Relaxed structures: Y2PTe

Films of Y2PTe with (11-20) faces were cut to different thicknesses. Each has the bulk's composition, and bare surfaces. Indices refer to the conventional cell of the ordered crystal (P63/mmc). The in-plane lattice was held at the bulk's, and all atoms relaxed.

The (11-20) surface of Y2PTe (P63/mmc), 4.1 Å film, relaxed in r2SCAN:
16
Lattice="14.1828 0 0 0 7.1272 0 0 0 15.0261" pbc="T T F"
Te 10.637 0.554 5.965
Te 3.546 6.573 5.965
P 0 3.564 6.564
P 7.091 3.564 6.564
Y 1.689 1.569 7.134
Y 5.402 1.569 7.134
Y 8.781 5.558 7.134
Y 12.493 5.558 7.134
Y 8.781 1.994 7.892
Y 12.493 1.994 7.892
Y 1.689 5.133 7.892
Y 5.402 5.133 7.892
P 0 0 8.463
P 7.091 0 8.463
Te 3.546 3.01 9.061
Te 10.637 4.118 9.061

The (11-20) surface of Y2PTe (P63/mmc), 4.1 Å film, relaxed in PBEsol:
16
Lattice="14.0453 0 0 0 7.0182 0 0 0 15.0261" pbc="T T F"
Te 10.534 0.646 5.999
Te 3.511 6.372 5.999
P 0 3.509 6.564
P 7.023 3.509 6.564
Y 1.67 1.503 7.079
Y 5.353 1.503 7.079
Y 8.693 5.515 7.079
Y 12.375 5.515 7.079
Y 8.693 2.006 7.947
Y 12.375 2.006 7.947
Y 1.67 5.013 7.947
Y 5.353 5.013 7.947
P 0 0 8.462
P 7.023 0 8.462
Te 3.511 2.863 9.027
Te 10.534 4.155 9.027

The (11-20) surface of Y2PTe (P63/mmc), 6.1 Å film, relaxed in r2SCAN:
24
Lattice="14.1828 0 0 0 7.1272 0 0 0 17.0521" pbc="T T F"
Te 10.637 0.934 6.212
Te 3.546 6.193 6.212
P 0 3.564 6.523
P 7.091 3.564 6.523
Y 1.473 1.296 6.672
Y 5.618 1.296 6.672
Y 8.565 5.831 6.672
Y 12.709 5.831 6.672
P 0 0 8.526
P 7.091 0 8.526
Y 8.63 2.301 8.526
Y 12.644 2.301 8.526
Te 3.546 2.492 8.526
Te 10.637 4.635 8.526
Y 1.539 4.826 8.526
Y 5.553 4.826 8.526
Y 1.473 1.296 10.381
Y 5.618 1.296 10.381
Y 8.565 5.831 10.381
Y 12.709 5.831 10.381
P 0 3.564 10.529
P 7.091 3.564 10.529
Te 10.637 0.934 10.84
Te 3.546 6.193 10.84

The (11-20) surface of Y2PTe (P63/mmc), 6.1 Å film, relaxed in PBEsol:
24
Lattice="14.0453 0 0 0 7.0182 0 0 0 17.0521" pbc="T T F"
Te 10.534 0.957 6.272
Te 3.511 6.061 6.272
P 0 3.509 6.53
P 7.023 3.509 6.53
Y 1.47 1.27 6.687
Y 5.552 1.27 6.687
Y 8.493 5.748 6.687
Y 12.575 5.748 6.687
P 0 0 8.526
P 7.023 0 8.526
Y 8.554 2.269 8.526
Y 12.513 2.269 8.526
Te 3.511 2.433 8.526
Te 10.534 4.585 8.526
Y 1.532 4.749 8.526
Y 5.491 4.749 8.526
Y 1.47 1.27 10.365
Y 5.552 1.27 10.365
Y 8.493 5.748 10.365
Y 12.575 5.748 10.365
P 0 3.509 10.522
P 7.023 3.509 10.522
Te 10.534 0.957 10.78
Te 3.511 6.061 10.78

The (11-20) surface of Y2PTe (P63/mmc), 8.1 Å film, relaxed in r2SCAN:
32
Lattice="14.1828 0 0 0 7.1272 0 0 0 19.0782" pbc="T T F"
Te 10.637 0.899 6.18
Te 3.546 6.228 6.18
P 0 3.564 6.442
P 7.091 3.564 6.442
Y 1.501 1.32 6.756
Y 5.59 1.32 6.756
Y 8.593 5.807 6.756
Y 12.681 5.807 6.756
Y 8.587 2.309 8.42
Y 12.687 2.309 8.42
Y 1.495 4.818 8.42
Y 5.596 4.818 8.42
P 0 0 8.57
P 7.091 0 8.57
Te 3.546 2.501 8.586
Te 10.637 4.626 8.586
Te 10.637 1.062 10.492
P 0 3.564 10.508
P 7.091 3.564 10.508
Te 3.546 6.065 10.492
Y 1.495 1.254 10.659
Y 5.596 1.254 10.659
Y 8.587 5.873 10.659
Y 12.687 5.873 10.659
Y 8.593 2.243 12.322
Y 12.681 2.243 12.322
Y 1.501 4.884 12.322
Y 5.59 4.884 12.322
P 0 0 12.636
P 7.091 0 12.636
Te 3.546 2.664 12.898
Te 10.637 4.463 12.898

The (11-20) surface of Y2PTe (P63/mmc), 8.1 Å film, relaxed in PBEsol:
32
Lattice="14.0453 0 0 0 7.0182 0 0 0 19.0782" pbc="T T F"
Te 10.534 0.93 6.265
Te 3.511 6.089 6.265
P 0 3.509 6.467
P 7.023 3.509 6.467
Y 1.492 1.285 6.794
Y 5.53 1.285 6.794
Y 8.515 5.733 6.794
Y 12.553 5.733 6.794
Y 8.513 2.278 8.43
Y 12.555 2.278 8.43
Y 1.49 4.74 8.43
Y 5.532 4.74 8.43
P 0 0 8.598
P 7.023 0 8.598
Te 3.511 2.445 8.615
Te 10.534 4.573 8.615
Te 10.534 1.064 10.463
P 0 3.509 10.48
P 7.023 3.509 10.48
Te 3.511 5.954 10.463
Y 1.49 1.231 10.648
Y 5.532 1.231 10.648
Y 8.513 5.787 10.648
Y 12.555 5.787 10.648
Y 8.515 2.224 12.285
Y 12.553 2.224 12.285
Y 1.492 4.794 12.285
Y 5.53 4.794 12.285
P 0 0 12.612
P 7.023 0 12.612
Te 3.511 2.58 12.813
Te 10.534 4.439 12.813

The (11-20) surface of Y2PTe (P63/mmc), 10.1 Å film, relaxed in r2SCAN:
40
Lattice="14.1828 0 0 0 7.1272 0 0 0 21.1043" pbc="T T F"
Te 10.637 0.913 6.165
Te 3.546 6.214 6.165
P 0 3.564 6.487
P 7.091 3.564 6.487
Y 1.499 1.306 6.722
Y 5.592 1.306 6.722
Y 8.591 5.822 6.722
Y 12.684 5.822 6.722
P 0 0 8.525
P 7.091 0 8.525
Y 8.592 2.325 8.479
Y 12.683 2.325 8.479
Te 3.546 2.475 8.547
Te 10.637 4.652 8.547
Y 1.5 4.802 8.479
Y 5.591 4.802 8.479
Te 10.637 1.129 10.552
Y 1.464 1.213 10.552
Y 5.627 1.213 10.552
P 0 3.564 10.552
P 7.091 3.564 10.552
Y 8.555 5.915 10.552
Y 12.719 5.915 10.552
Te 3.546 5.998 10.552
P 0 0 12.58
P 7.091 0 12.58
Y 8.592 2.325 12.625
Y 12.683 2.325 12.625
Te 3.546 2.475 12.557
Te 10.637 4.652 12.557
Y 1.5 4.802 12.625
Y 5.591 4.802 12.625
Y 1.499 1.306 14.383
Y 5.592 1.306 14.383
Y 8.591 5.822 14.383
Y 12.684 5.822 14.383
P 0 3.564 14.617
P 7.091 3.564 14.617
Te 10.637 0.913 14.939
Te 3.546 6.214 14.939

The (11-20) surface of Y2PTe (P63/mmc), 10.1 Å film, relaxed in PBEsol:
40
Lattice="14.0453 0 0 0 7.0182 0 0 0 21.1043" pbc="T T F"
Te 10.534 0.943 6.27
Te 3.511 6.075 6.27
P 0 3.509 6.526
P 7.023 3.509 6.526
Y 1.491 1.273 6.768
Y 5.532 1.273 6.768
Y 8.513 5.745 6.768
Y 12.554 5.745 6.768
Y 8.515 2.293 8.509
Y 12.553 2.293 8.509
Y 1.493 4.725 8.509
Y 5.53 4.725 8.509
P 0 0 8.559
P 7.023 0 8.559
Te 3.511 2.424 8.587
Te 10.534 4.594 8.587
Te 10.534 1.119 10.552
Y 1.459 1.194 10.552
Y 5.564 1.194 10.552
P 0 3.509 10.552
P 7.023 3.509 10.552
Y 8.482 5.824 10.552
Y 12.586 5.824 10.552
Te 3.511 5.9 10.552
P 0 0 12.545
P 7.023 0 12.545
Te 3.511 2.424 12.517
Te 10.534 4.594 12.517
Y 8.515 2.293 12.595
Y 12.553 2.293 12.595
Y 1.493 4.725 12.595
Y 5.53 4.725 12.595
Y 1.491 1.273 14.336
Y 5.532 1.273 14.336
Y 8.513 5.745 14.336
Y 12.554 5.745 14.336
P 0 3.509 14.578
P 7.023 3.509 14.578
Te 10.534 0.943 14.835
Te 3.511 6.075 14.835
